Relaxed structures: amorphous SiO2/HfO2 with an oxide layer of 75% Rb and 25% La

Each slab has the added oxide between SiO2 below and HfO2 above. Learned potentials melted, quenched and relaxed it. DFT then relaxed only its middle, for up to 12 steps.

A slab (Hf24La2O102Rb6Si24), relaxed in r2SCAN:
158
Lattice="10.5 0 0 0 10.5 0 0 0 30" pbc="T T F"
O 0.058 4.29 5.392
O 0.013 8.662 5.384
O 9.067 2.102 5.5
O 8.322 10.027 5.463
O 1.52 6.485 5.635
O 8.272 7.332 5.658
O 2.578 8.879 5.723
O 6.614 1.457 5.781
O 2.605 4.09 5.757
O 8.034 4.657 5.854
Si 9.034 8.709 6.033
Si 8.101 0.973 6.136
Si 9.26 3.594 6.061
Si 1.323 4.971 6.131
Si 1.286 8.006 6.112
O 4.821 10.1 6.147
O 4.25 2.17 6.241
O 4.728 7.453 6.278
Si 5.319 1.043 6.637
O 4.949 4.838 6.579
Si 3.943 8.838 6.574
Si 3.852 3.66 6.669
Si 8.076 6.075 6.661
Si 5.199 6.271 7.284
O 6.773 6.34 7.545
O 9.481 3.463 7.678
O 9.29 6.03 7.743
O 1.049 8.034 7.725
O 9.126 8.83 7.658
O 8.233 0.871 7.759
O 1.112 4.947 7.76
O 5.707 0.946 8.227
O 3.523 3.583 8.229
O 3.565 8.89 8.153
Si 10.117 4.784 8.382
O 4.507 6.543 8.731
Si 10.39 8.672 8.661
Si 7.152 0.854 8.978
O 1.491 1.993 9.006
O 0.248 10.187 9.06
Si 2.861 2.733 9.443
Si 3.598 7.866 9.414
O 7.358 2.215 9.839
Si 0.613 0.979 9.935
O 10.033 7.799 9.947
O 10.208 4.799 9.992
O 7.247 10.12 10.012
O 3.753 1.492 10.052
O 2.541 6.834 10.073
O 9.842 1.778 10.499
O 2.621 3.922 10.498
O 7.552 6.771 10.5
O 3.675 9.121 10.502
La 6.377 4.931 10.634
Si 3.293 0.173 10.956
Si 2.851 5.478 11.01
O 1.645 0.382 11.071
Si 8.897 7.417 11.078
Si 8.403 2.244 11.163
O 4.358 5.514 11.532
O 7.879 3.647 11.742
Si 0.041 4.995 11.661
Si 7.472 10.001 11.665
O 8.597 8.825 11.865
O 1.571 5.618 11.994
O 8.063 0.962 12.121
O 9.634 6.335 12.053
O 3.832 0.379 12.429
O 6.149 9.663 12.449
O 10.441 3.681 12.498
Rb 1.601 8.305 13.067
Si 4.813 9.913 13.456
Rb 2.177 2.483 13.655
O 4.104 8.53 13.688
Rb 8.559 3.609 14.575
O 5.131 0.399 14.652
Rb 5.75 7.115 15.487
Rb 2.042 5.45 15.686
O 6.386 3.191 16.067
O 7.863 5.606 16.422
Rb 10.396 0.037 16.53
La 4.633 1.787 16.502
O 2.365 2.878 16.54
O 8.144 8.723 16.764
O 3.221 7.374 16.983
O 3.235 10.068 17.276
O 0.243 6.47 17.435
Hf 8.836 6.892 17.59
Hf 7.151 4.062 17.674
Si 3.865 8.639 17.683
O 5.458 8.67 18.068
O 6.111 0.909 18.187
O 8.424 2.597 18.238
Hf 7.33 9.701 18.319
O 5.338 4.296 18.42
O 2.636 5.095 18.442
Hf 2.067 3.157 18.545
O 0.821 8.891 18.523
O 3.588 1.76 18.68
O 0.868 1.367 18.763
O 8.294 5.437 18.918
Hf 1.824 6.879 18.889
O 9.048 0.006 19.05
Hf 2.196 10.437 19.153
O 8.201 8.091 19.269
O 3.292 8.458 19.262
O 0.237 3.657 19.409
Hf 9.5 1.931 19.758
Hf 5.158 1.337 19.936
O 5.443 6.567 20.088
O 0.131 6.901 20.127
Hf 9.951 8.876 20.132
Hf 4.472 4.818 20.156
Hf 9.646 5.058 20.319
Hf 5.1 8.393 20.417
O 6.361 10.091 20.399
O 5.73 3.063 20.645
O 2.905 3.451 20.576
O 3.568 0.286 20.668
O 2.715 6.261 20.766
O 1.117 9.819 20.792
O 8.494 3.401 20.915
O 8.869 0.803 21.569
O 0.856 1.542 21.834
O 3.855 8.709 21.924
O 0.626 4.674 21.979
O 8.914 5.719 22.046
O 9.086 8.55 22.102
O 5.497 4.933 22.163
O 6.402 8.307 22.244
Hf 2.005 3.102 22.408
Hf 6.989 3.415 22.429
Hf 2.291 10.257 22.444
Hf 7.431 10.153 22.511
O 6.294 1.493 22.584
Hf 1.897 6.364 22.665
O 1.439 8.333 22.78
O 3.318 1.653 22.935
Hf 7.569 6.837 23.191
Hf 9.989 1.338 23.354
O 2.933 4.559 23.414
O 8.622 2.833 23.476
Hf 9.777 4.646 23.571
Hf 4.777 8.473 23.647
Hf 10.162 8.617 23.812
O 7.499 4.909 23.878
O 3.48 6.886 23.873
Hf 4.904 1.243 24.017
O 0.585 3.026 23.997
Hf 4.787 5.146 23.977
O 8.811 10.294 24.019
O 0.809 10.389 23.964
O 0.36 6.306 24.057
O 6.095 10.054 24.137
O 3.582 10.035 24.177
O 5.866 6.859 24.41
O 5.234 3.193 24.492
O 8.628 7.594 24.584

A slab (Hf24La2O102Rb6Si24), relaxed in r2SCAN:
158
Lattice="10.5 0 0 0 10.5 0 0 0 29" pbc="T T F"
O 4.976 3.59 5.074
O 7.311 4.863 5.126
O 5.118 6.359 5.135
O 6.064 8.851 5.187
O 5.819 0.955 5.276
O 8.28 0.032 5.407
O 8.697 2.614 5.38
O 0.345 1.408 5.453
O 3.318 1.573 5.553
Si 5.746 4.946 5.591
Si 4.845 2.131 5.826
O 3.46 8.271 5.79
Si 6.719 10.214 5.811
Si 8.514 4.124 5.938
O 9.864 5.05 5.884
Si 5.002 7.804 5.864
Si 9.296 1.217 5.957
Si 1.825 1.175 6.131
O 1.703 10.051 6.136
O 1.164 7.209 6.341
Si 2.095 8.552 6.616
Si 0.31 5.913 6.915
O 5.679 4.941 7.223
O 5.481 2.404 7.336
O 1.847 2.175 7.419
O 7.958 3.794 7.435
O 6.62 9.999 7.449
O 5.318 7.782 7.464
O 9.252 0.925 7.586
O 1.253 4.799 7.648
Si 6.4 3.652 7.907
O 9.771 6.56 7.941
O 2.117 8.838 8.215
Si 1.799 3.466 8.397
Si 5.643 9.071 8.398
O 8.858 8.914 8.615
O 3.313 4.11 8.737
O 4.357 10.012 8.716
Si 8.95 0.048 8.92
Si 9.424 7.547 9.209
O 6.4 3.497 9.502
Si 3.104 9.179 9.481
O 10.421 0.144 9.671
O 6.402 8.505 9.661
O 7.878 0.708 9.822
O 1.573 3.211 10.019
O 0.203 7.987 10.128
O 8.294 6.857 10.207
Si 2.98 4.187 10.319
O 5.826 5.846 10.265
Si 6.721 7.177 10.527
O 3.9 8.139 10.459
Si 0.492 9.513 10.649
O 2.11 9.87 10.578
Si 5.875 4.302 10.833
Rb 9.133 2.983 10.912
Rb 5.851 0.985 11.117
O 4.313 3.681 11.096
O 2.41 5.442 11.079
O 6.162 7.695 11.976
Si 4.547 8.112 12.005
O 6.739 4.002 12.096
O 10.373 9.7 12.126
Rb 2.633 1.351 12.573
Si 2.409 6.048 12.608
O 3.804 6.898 12.764
O 4.412 9.468 12.826
O 1.136 6.853 12.979
O 7.862 0.071 13.137
Si 9.463 10.488 13.246
O 10.181 1.505 13.258
O 2.748 4.77 13.621
O 0.561 3.655 14.426
Rb 5.359 3.858 14.447
La 5.986 10.261 14.64
Si 0.195 2.099 14.711
Rb 9.512 6.888 14.701
Rb 2.054 8.73 14.719
O 9.869 9.773 14.674
Si 1.862 4.484 14.982
O 1.513 1.257 15.134
O 4.309 1.248 15.152
O 9.579 1.967 15.82
O 1.452 5.811 15.769
O 7.111 1.363 15.928
O 2.746 3.593 15.996
O 7.422 9.208 16.126
Hf 8.916 0.149 16.268
Hf 2.966 1.614 16.48
O 2.752 10.273 17.416
O 5.328 3.424 17.58
O 0.26 3.992 17.646
O 10.414 10.063 17.567
O 8.135 7.198 17.718
O 2.807 7.283 17.73
O 5.453 10.498 17.74
Hf 6.58 1.803 17.8
Hf 1.462 5.553 17.829
O 0.283 7.218 17.816
O 5.511 7.268 17.785
La 6.912 5.279 17.884
Hf 6.877 8.791 18.117
O 8.014 0.357 18.224
Hf 1.597 8.825 18.204
O 8.026 3.079 18.318
O 3.223 1.951 18.636
O 3.078 5.121 19.006
Hf 4.146 0.072 19.25
Hf 4.189 7.106 19.25
Hf 4.263 3.56 19.33
Hf 9.703 3.681 19.261
Hf 9.409 7.086 19.329
Hf 9.572 10.476 19.405
O 8.431 5.337 19.531
O 8.29 8.813 19.637
O 3.008 8.908 19.651
O 5.548 1.799 19.775
O 10.454 1.805 19.771
O 5.482 5.337 19.772
O 0.43 5.45 19.787
O 0.352 8.888 19.844
O 5.52 8.875 19.785
O 9.614 0.111 21.45
O 4.366 0.112 21.451
O 4.366 3.603 21.459
O 9.617 3.599 21.458
O 4.368 7.096 21.453
O 9.616 7.101 21.453
O 1.639 0.103 21.647
O 6.892 3.598 21.647
O 6.888 0.098 21.651
O 1.641 3.601 21.657
O 1.639 7.098 21.651
O 6.89 7.094 21.654
Hf 5.773 1.848 21.939
Hf 0.523 1.851 21.942
Hf 0.525 5.348 21.945
Hf 5.773 5.345 21.945
Hf 5.779 8.846 21.941
Hf 0.526 8.851 21.938
Hf 3.11 0.103 23.035
Hf 8.361 0.1 23.036
Hf 3.11 3.599 23.045
Hf 8.356 3.595 23.04
Hf 3.111 7.098 23.036
Hf 8.361 7.095 23.039
O 9.648 1.848 23.415
O 4.399 1.851 23.413
O 4.401 5.35 23.417
O 9.649 5.35 23.413
O 4.403 8.852 23.406
O 9.653 8.852 23.407
O 1.957 1.848 23.468
O 7.206 1.848 23.465
O 7.209 5.344 23.469
O 1.96 5.352 23.471
O 7.214 8.846 23.465
O 1.964 8.851 23.459

A slab (Hf24La2O102Rb6Si24), relaxed in r2SCAN:
158
Lattice="10.5 0 0 0 10.5 0 0 0 31" pbc="T T F"
O 4.485 0.013 5.459
O 4.401 7.62 5.521
O 4.502 2.638 6.005
O 2.312 8.982 6.099
Si 3.951 9.093 6.058
O 3.802 5.15 6.201
Si 5.057 1.201 6.456
O 6.688 1.162 6.621
O 2.048 3.235 6.833
Si 3.596 3.694 6.849
Si 4.222 6.594 6.802
O 0.42 6.954 7.236
Si 1.615 8.083 7.308
O 8.996 0.065 7.508
O 10.227 4.294 7.458
O 5.656 6.439 7.545
O 4.698 9.013 7.521
O 8.428 6.353 7.734
O 2.917 7.122 7.717
Si 7.608 0.792 7.937
Si 0.862 3.185 7.933
O 4.47 0.941 7.973
Si 9.959 5.845 7.975
O 0.477 1.61 8.116
O 0.916 9.347 8.109
Si 10.395 0.1 8.37
O 4.059 3.789 8.397
Si 6.963 6.134 8.437
O 6.933 4.547 8.727
Si 5.059 10.08 8.669
O 8.03 2.126 8.808
O 6.671 10.283 8.836
O 1.39 3.783 9.36
Si 7.254 3.268 9.63
O 10.199 5.814 9.564
Si 4.319 3.154 9.869
O 6.868 6.929 9.87
O 4.142 9.698 9.889
O 10.031 10.413 9.943
O 5.843 2.572 10.024
O 3.387 1.924 10.398
Si 0.807 4.948 10.374
O 1.928 6 10.846
O 8.163 3.526 10.925
O 4.245 4.326 10.984
O 8.546 8.549 11.01
O 0.761 8.326 11.091
Si 9.964 9.303 11.136
Si 7.171 7.697 11.31
Si 4.381 9.21 11.393
O 5.936 8.832 11.511
O 0.065 4.367 11.685
Si 1.892 7.362 11.727
O 3.389 7.994 11.684
Si 3.185 1.398 11.932
Rb 7.15 0.766 12.212
O 1.632 1.12 12.162
Si 9.229 3.58 12.155
O 4.048 0.035 12.28
O 9.988 10.091 12.543
O 9.716 2.108 12.589
Si 4.278 4.09 12.597
O 7.19 6.983 12.711
O 3.868 2.521 12.895
Si 0.28 0.935 13.092
O 5.723 4.425 13.209
O 3.109 4.974 13.215
O 1.63 7.097 13.301
O 8.45 4.269 13.38
Si 7.006 3.879 14.132
Si 2.517 6.077 14.255
O 6.885 2.328 14.352
O 0.546 0.898 14.624
La 6.003 7.266 14.901
O 3.766 6.698 15.065
O 1.584 5.455 15.367
O 6.975 4.815 15.452
Rb 10.497 3.436 15.579
Rb 4.662 1.912 15.936
Rb 9.858 7.218 16.006
Rb 8.542 0.996 16.156
O 5.57 9.097 16.183
Rb 2.43 9.653 16.383
O 6.878 6.917 16.988
O 2.334 3.535 17.129
Hf 2.887 5.478 17.107
O 8.251 9.323 17.413
Hf 6.808 4.962 17.533
O 2.032 7.257 17.455
O 4.774 4.937 17.611
O 6.729 2.972 17.982
Hf 6.45 8.659 17.975
O 10.182 2.663 18.241
O 8.742 4.914 18.233
O 0.532 10.305 18.449
O 10.118 7.509 18.621
Hf 1.409 3.283 18.912
O 2.081 5.264 18.957
O 2.664 1.684 19.091
Hf 9.362 9.48 19.13
O 8.229 0.799 19.165
Hf 8.444 2.778 19.22
Hf 1.444 7.225 19.391
O 5.159 7.483 19.367
O 2.862 8.821 19.42
O 5.692 10.132 19.414
La 4.741 2.936 19.475
O 7.785 8.029 19.515
O 6.921 5.233 19.837
Hf 8.863 6.366 19.78
Hf 1.849 10.493 19.938
O 0.19 5.968 20.625
O 0.653 8.806 20.746
Hf 4.454 8.919 20.715
O 6.551 2.18 20.827
O 4.199 4.918 20.796
Hf 7.035 0.158 20.865
O 9.276 3.044 20.932
Hf 5.599 6.237 20.885
O 1.538 3.534 20.962
O 8.88 10.002 21.139
O 1.015 0.812 21.519
O 3.488 10.474 21.477
O 4.029 2.496 21.623
O 8.86 7.206 21.73
O 6.271 8.723 21.725
O 3.716 7.634 22.087
Hf 0.183 2.563 22.245
Hf 2.941 4.194 22.36
Hf 10.306 9.572 22.601
Hf 10.397 6.082 22.711
O 6.331 6.206 22.748
O 6.463 0.458 22.843
Hf 5.626 2.522 22.796
O 1.919 5.829 22.988
Hf 2.822 0.737 23.223
O 10.012 4.162 23.269
Hf 7.684 7.781 23.305
O 9.971 0.994 23.366
O 2.07 2.666 23.395
O 4.704 4.289 23.497
O 1.537 9.792 23.527
O 7.492 2.869 23.561
O 0.45 7.703 23.775
Hf 2.542 7.861 23.778
O 8.627 9.46 23.922
O 4.538 1.48 24.047
O 8.748 6.202 24.011
Hf 8.26 1.118 24.481
Hf 5.346 6.003 24.52
O 3.658 9.594 24.479
Hf 5.578 10.045 24.46
O 6.144 8.073 24.631
Hf 8.384 4.245 24.696
O 3.591 6.734 25.022
O 6.73 5.004 25.494
O 8.983 2.59 25.6
O 6.818 0.426 25.651

A slab (Hf24La2O102Rb6Si24), relaxed in r2SCAN:
158
Lattice="10.5 0 0 0 10.5 0 0 0 30" pbc="T T F"
O 0.985 2.749 5.457
O 1.237 5.369 5.584
O 4.037 5.784 5.655
O 2.121 0.061 5.831
O 10.129 0.573 5.832
O 2.299 7.861 5.809
O 9.185 4.072 6.04
O 6.572 4.59 6.143
Si 2.515 6.272 6.132
O 8.583 8.67 6.136
Si 1.067 1.28 6.166
O 7.373 2.01 6.219
Si 0.334 4.105 6.154
O 6.233 7.219 6.203
Si 5.492 5.781 6.469
Si 7.741 3.559 6.671
Si 1.964 9.177 6.706
Si 9.562 9.841 6.745
O 6.373 9.893 6.676
Si 7.108 8.425 6.835
Si 7.122 0.737 7.234
O 0.416 9.106 7.256
O 1.441 1.63 7.735
O 2.531 6.176 7.75
O 8.574 0.166 7.761
O 0.587 4.054 7.755
O 5.068 5.57 8.029
O 2.905 9.26 8.032
O 7.752 3.458 8.326
O 3.155 3.699 8.3
O 7.347 8.009 8.395
O 6.284 1.317 8.491
Si 1.657 3.068 8.472
Si 3.575 5.255 8.584
Si 6.836 2.577 9.397
Si 2.732 9.699 9.561
O 3.029 0.781 9.759
O 1.2 9.412 9.929
Si 7.79 8.052 9.951
O 1.404 2.822 10.069
O 3.373 5.72 10.092
O 9.408 8.281 10.14
O 5.649 3.328 10.199
O 7.936 2.167 10.477
O 3.776 8.928 10.522
O 7.009 9.336 10.565
O 9.618 0.321 10.847
O 7.441 6.733 10.844
Si 10.367 9.398 10.83
Si 2.42 1.751 10.886
La 10.232 4.477 11.441
O 3.579 2.527 11.617
Si 8.676 1.366 11.676
Si 3.282 5.677 11.721
Si 5.043 3.281 11.767
O 1.554 1.005 12.001
O 1.817 5.141 12.126
Si 3.982 8.696 12.115
O 4.503 4.755 12.216
Si 6.999 9.488 12.184
O 0.415 9.134 12.345
O 3.648 7.138 12.378
O 9.492 2.52 12.451
Si 7.74 6.705 12.538
O 7.635 0.435 12.558
O 9.167 5.904 12.647
O 5.439 9.239 12.636
O 7.94 8.343 12.821
O 5.919 2.612 12.859
O 2.961 9.568 13.012
Si 1.456 10.207 13.023
O 6.673 6.113 13.503
O 1.056 0.223 14.443
Rb 2.129 2.981 14.369
Rb 7.715 3.784 14.443
Rb 5.402 0.867 14.893
Rb 4.602 6.287 15.213
O 8.046 0.323 16.107
O 2.494 4.969 16.279
Rb 10.287 5.768 16.338
La 10.466 10.429 16.446
O 6.693 2.575 16.843
O 9.457 2.387 16.935
Si 7.993 1.64 17
O 2.833 2.138 16.981
O 9.838 8.504 17.239
O 2.334 9.48 17.253
Hf 2.835 3.969 17.824
Rb 6.546 8.412 17.829
Hf 2.84 0.631 18.257
O 4.806 4.232 18.277
O 4.317 6.787 18.505
O 0.793 1.063 18.63
O 7.973 1.273 18.644
O 0.883 3.98 18.559
O 1.075 6.637 18.704
O 4.775 1.394 18.769
O 8.382 6.668 18.805
Hf 2.75 7.947 18.79
Hf 6.18 2.978 18.905
O 8.08 3.898 18.873
Hf 9.815 2.89 19.046
Hf 9.946 7.887 19.114
O 3.965 9.492 19.192
O 1.294 8.97 19.79
O 2.896 4.472 20.049
O 9.434 9.607 20.075
Hf 4.64 5.692 20.197
Hf 1.1 5.381 20.337
Hf 8.003 5.469 20.341
O 6.448 9.615 20.306
Hf 4.826 0.246 20.44
Hf 7.936 0.323 20.441
O 6.194 4.345 20.428
Hf 0.768 0.188 20.465
O 2.719 0.959 20.492
O 9.873 4.313 20.569
O 9.751 1.636 20.792
O 6.346 1.711 20.814
O 6.331 6.789 20.849
O 2.876 6.961 20.773
O 9.915 6.838 20.904
O 1.064 0.463 22.487
O 4.573 0.466 22.485
O 8.074 0.466 22.48
O 1.062 5.714 22.489
O 4.571 5.719 22.485
O 8.069 5.719 22.491
O 1.067 2.987 22.687
O 4.57 2.99 22.677
O 8.068 2.993 22.679
O 1.077 8.24 22.684
O 4.576 8.243 22.675
O 8.079 8.241 22.683
Hf 2.82 1.875 22.972
Hf 6.321 1.875 22.966
Hf 9.816 1.872 22.97
Hf 2.826 7.126 22.971
Hf 6.326 7.126 22.971
Hf 9.826 7.123 22.977
Hf 1.068 4.458 24.072
Hf 4.571 4.46 24.066
Hf 8.068 4.459 24.072
Hf 1.077 9.708 24.072
Hf 4.579 9.708 24.067
Hf 8.079 9.711 24.068
O 2.822 0.499 24.44
O 6.33 0.499 24.436
O 9.82 0.497 24.442
O 2.818 5.75 24.438
O 9.82 5.748 24.449
O 6.317 5.751 24.444
O 2.822 3.31 24.497
O 6.318 3.309 24.495
O 9.814 3.306 24.499
O 2.832 8.558 24.499
O 6.325 8.559 24.497
O 9.831 8.556 24.504

A slab (Hf24La2O102Rb6Si24), relaxed in r2SCAN:
158
Lattice="10.5 0 0 0 10.5 0 0 0 29" pbc="T T F"
O 5.09 1.649 5.032
O 2.459 2.173 5.047
O 3.092 10.142 5.014
O 7.808 2.2 5.297
O 2.63 7.328 5.321
Si 3.602 1.123 5.517
O 10.441 2.784 5.612
O 6.095 4.151 5.558
Si 6.279 2.517 5.748
O 2.141 4.635 5.705
O 9.418 0.23 5.775
O 0.182 6.115 5.767
Si 1.507 3.139 5.944
Si 3.26 8.761 5.864
Si 9.194 1.832 6.073
Si 1.749 6.162 6.097
O 4.846 8.746 6.088
O 8.343 5.433 6.204
O 9.32 8.074 6.331
Si 6.777 5.261 6.549
O 6.265 6.781 6.504
O 7.219 9.412 6.627
Si 9.443 6.507 6.703
Si 8.832 9.543 6.728
Si 6.088 8.315 6.994
O 3.617 1.126 7.148
O 6.202 2.205 7.347
O 2.619 8.9 7.342
O 1.699 2.822 7.539
O 8.988 1.961 7.698
O 1.749 6.509 7.705
O 6.53 4.688 8.048
Si 3.077 2.262 8.175
O 9.324 9.931 8.226
O 4.138 3.494 8.275
O 9.465 6.393 8.335
Si 5.746 3.326 8.425
Si 2.61 7.685 8.417
O 5.972 8.357 8.627
O 3.969 6.852 8.73
Si 9.044 2.425 9.239
O 2.921 1.628 9.626
Si 5.156 7.448 9.692
O 0.089 2.304 9.788
O 8.408 3.726 9.786
O 1.975 8.235 9.789
Si 9.222 9.858 9.832
O 5.904 2.681 9.888
O 8.339 0.931 10.152
Rb 1.875 4.773 10.185
O 8.546 8.571 10.371
La 8.805 6.195 10.529
O 6.013 6.352 10.488
O 0.078 10.387 10.662
O 4.359 8.321 10.801
Si 2.792 8.659 11.135
Si 3.027 1.282 11.191
Si 0.262 1.444 11.158
O 2.966 10.225 11.442
Si 5.664 2.778 11.471
O 1.666 1.876 11.839
O 0.276 6.222 11.808
Si 8.187 1.141 11.886
O 4.345 1.886 11.867
O 5.344 4.249 11.96
Si 5.995 5.775 12.123
O 9.588 1.889 12.19
O 6.893 2.028 12.213
O 2.12 8.016 12.413
O 7.533 5.708 12.465
O 8.098 10.199 12.546
O 4.95 6.6 12.971
Si 0.725 7.229 12.987
O 9.997 8.307 13.211
Rb 5.46 9.458 13.171
Si 8.974 9.452 13.825
O 1.266 6.608 14.357
O 9.725 0.085 14.594
O 7.78 8.681 14.641
La 3.677 6.413 14.947
Rb 9.104 5.525 15.463
O 4.724 8.427 15.624
O 6.147 6.145 15.977
Rb 4.357 1.936 16.137
Rb 10.424 2.016 16.312
O 3.394 4.604 16.335
Hf 6.745 8.064 16.282
Rb 0.308 8.94 16.434
O 6.194 3.529 17.401
O 8.371 7.588 17.354
O 5.95 9.817 17.415
O 2.708 10.02 17.361
O 3.715 6.763 17.558
Hf 4.186 8.709 17.63
Hf 5.492 5.426 17.79
O 1.024 6.737 17.797
O 9.063 3.965 17.93
Hf 2.347 5.225 17.977
O 1.162 3.671 18.132
O 5.998 7.397 18.258
O 7.843 0.926 18.574
O 0.481 0.544 18.66
O 4.258 1.445 18.822
Hf 7.528 3.116 18.758
O 4.014 4.537 19.069
Hf 2.461 0.216 19.233
Hf 7.826 7.342 19.249
Hf 5.947 0.15 19.305
O 6.877 5.21 19.406
Hf 10.334 4.121 19.521
O 9.453 8.743 19.524
O 4.219 9.507 19.481
Hf 0.483 7.375 19.599
O 9.409 6.02 19.705
Hf 9.428 0.376 19.751
O 9.296 2.429 20.05
Hf 4.183 2.95 20.132
O 1.506 5.535 20.074
O 1.651 9.005 20.098
O 6.993 9.111 20.127
O 2.296 2.097 20.21
O 6.243 2.156 20.165
O 0.244 0.31 21.73
O 5.494 0.305 21.742
O 0.24 3.806 21.731
O 5.489 3.8 21.744
O 0.242 7.307 21.732
O 5.491 7.296 21.744
O 2.773 0.305 21.926
O 8.022 0.303 21.936
O 2.769 3.809 21.928
O 8.016 3.8 21.944
O 2.771 7.307 21.928
O 8.02 7.302 21.939
Hf 1.656 2.056 22.21
Hf 6.905 2.05 22.231
Hf 1.655 5.557 22.212
Hf 6.905 5.551 22.23
Hf 1.656 9.057 22.212
Hf 6.908 9.052 22.226
Hf 4.24 0.303 23.323
Hf 9.497 0.304 23.321
Hf 4.238 3.804 23.325
Hf 9.497 3.801 23.323
Hf 4.238 7.303 23.325
Hf 9.495 7.303 23.322
O 0.292 2.056 23.688
O 3.093 2.056 23.739
O 5.535 2.05 23.703
O 5.536 5.549 23.703
O 0.291 5.554 23.689
O 3.093 5.557 23.744
O 0.29 9.059 23.687
O 3.092 9.055 23.747
O 5.534 9.053 23.693
O 8.35 2.05 23.756
O 8.351 5.554 23.752
O 8.349 9.055 23.752

A slab (Hf24La2O102Rb6Si24), relaxed in r2SCAN:
158
Lattice="10.5 0 0 0 10.5 0 0 0 29" pbc="T T F"
O 4.387 8.602 5.023
O 2.157 7.042 5.163
O 7.006 9.18 5.188
O 1.742 9.541 5.241
O 4.971 0.527 5.434
O 9.665 8.575 5.451
Si 2.89 8.423 5.599
Si 5.517 9.542 5.74
O 10.315 5.756 5.843
O 5.868 2.868 5.878
O 2.182 4.626 5.903
O 7.888 6.806 5.947
O 10.125 0.453 5.971
O 8.047 4.34 6.048
Si 8.16 8.385 6.022
Si 1.388 6 6.141
Si 0.329 9.527 6.061
O 3.144 2.26 6.186
Si 4.702 1.822 6.345
O 0.4 2.81 6.362
Si 8.85 5.644 6.512
Si 1.938 3.24 6.666
Si 7.188 3.207 6.769
Si 9.874 1.693 6.943
O 8.286 2.009 6.925
O 3.113 8.473 7.216
O 5.635 9.435 7.353
O 8.072 8.752 7.616
O 0.643 9.047 7.599
O 1.496 6.551 7.672
O 4.987 1.571 7.937
O 8.966 5.626 8.135
Si 1.843 8.073 8.14
O 6.578 3.609 8.239
O 1.97 3.516 8.251
O 10.328 1.296 8.428
Rb 4.618 6.111 8.363
Si 6.776 9.222 8.48
Si 5.488 2.662 9.027
O 7.189 0.011 9.347
O 4.211 3.527 9.475
O 6.051 8.145 9.45
Si 2.605 3.296 9.7
O 2.183 8.15 9.683
Si 9.138 5.861 9.761
Si 0.414 1.613 9.915
O 0.236 5.917 10.028
O 2.079 1.794 10.07
O 10.42 3.128 10.143
O 8.458 7.23 10.223
O 6.016 2.038 10.39
O 2.333 4.476 10.741
O 8.538 4.639 10.703
Si 6.532 0.545 10.752
O 10.37 0.638 11.023
Si 5.535 8.441 10.994
O 5.267 10.057 11.063
O 4.198 7.575 11.174
Si 1.131 5.444 11.287
Si 2.598 8.064 11.314
Si 9.598 3.61 11.476
O 9.018 9.33 11.692
Si 8.398 7.871 11.79
O 1.854 6.719 11.928
O 7.461 0.64 12.005
O 6.706 8.009 11.988
Si 9.132 0.478 12.156
O 2.381 9.301 12.205
O 9.079 2.373 12.289
O 0.217 4.54 12.287
Rb 6.557 5.234 12.778
Rb 3.18 1.274 12.92
O 8.946 6.898 12.87
O 9.503 0.214 13.725
Rb 0.549 8.193 14.252
O 1.116 1.66 14.445
Si 10.192 1.119 14.919
O 3.447 3.427 14.985
O 9.252 2.379 15.336
O 6.419 4.698 15.29
La 1.085 3.876 15.435
Rb 7.11 9.62 15.5
O 9.541 5.035 15.772
Hf 8.009 3.811 16.133
O 6.365 2.23 16.183
Hf 4.914 3.679 16.187
O 10.289 0.195 16.253
Rb 2.694 0.682 16.748
O 1.728 5.671 16.671
O 0.769 2.654 17.64
O 4.626 5.189 17.639
La 9.844 6.521 17.645
O 5.02 10.32 17.614
O 7.702 5.146 17.739
O 7.777 7.855 17.789
O 1.311 7.965 17.797
O 7.961 0.148 17.87
O 4.532 2.599 17.907
O 8.204 2.701 17.914
O 4.571 7.703 17.888
Hf 9.698 1.259 17.982
Hf 2.86 6.557 18.069
Hf 6.234 1.258 18.173
Hf 6.238 6.51 18.331
O 10.072 10.246 19.2
O 9.917 4.879 19.275
O 2.599 4.964 19.278
Hf 4.577 9.246 19.332
O 2.775 10.153 19.3
Hf 8.058 9.142 19.384
Hf 1.049 3.566 19.457
Hf 4.41 3.828 19.47
Hf 8.039 3.961 19.501
Hf 1.178 9.019 19.503
O 6.314 2.533 19.843
O 6.208 5.064 19.752
O 6.316 10.303 19.762
O 9.801 2.377 19.893
O 2.807 7.614 19.904
O 6.326 7.762 19.899
O 9.735 7.801 19.852
O 2.788 2.559 19.963
O 1.041 3.623 21.557
O 4.542 3.624 21.558
O 8.044 3.621 21.558
O 1.05 8.875 21.553
O 4.549 8.87 21.554
O 8.043 8.873 21.556
O 4.545 1.096 21.744
O 8.04 1.095 21.749
O 8.047 6.343 21.746
O 1.042 1.098 21.751
O 1.039 6.347 21.752
O 4.543 6.345 21.754
Hf 2.793 2.213 22.037
Hf 6.292 2.215 22.039
Hf 9.791 2.213 22.039
Hf 2.792 7.461 22.037
Hf 6.295 7.461 22.038
Hf 9.792 7.463 22.037
Hf 1.038 4.875 23.142
Hf 4.54 4.875 23.144
Hf 8.043 4.877 23.141
Hf 1.044 10.126 23.137
Hf 4.545 10.125 23.135
Hf 8.041 10.128 23.14
O 2.79 3.579 23.513
O 6.289 3.583 23.514
O 9.79 3.583 23.513
O 2.797 8.83 23.508
O 6.296 8.832 23.51
O 9.796 8.836 23.505
O 2.797 0.771 23.561
O 6.29 0.776 23.567
O 9.79 0.776 23.566
O 2.786 6.022 23.567
O 6.295 6.024 23.565
O 9.789 6.027 23.572
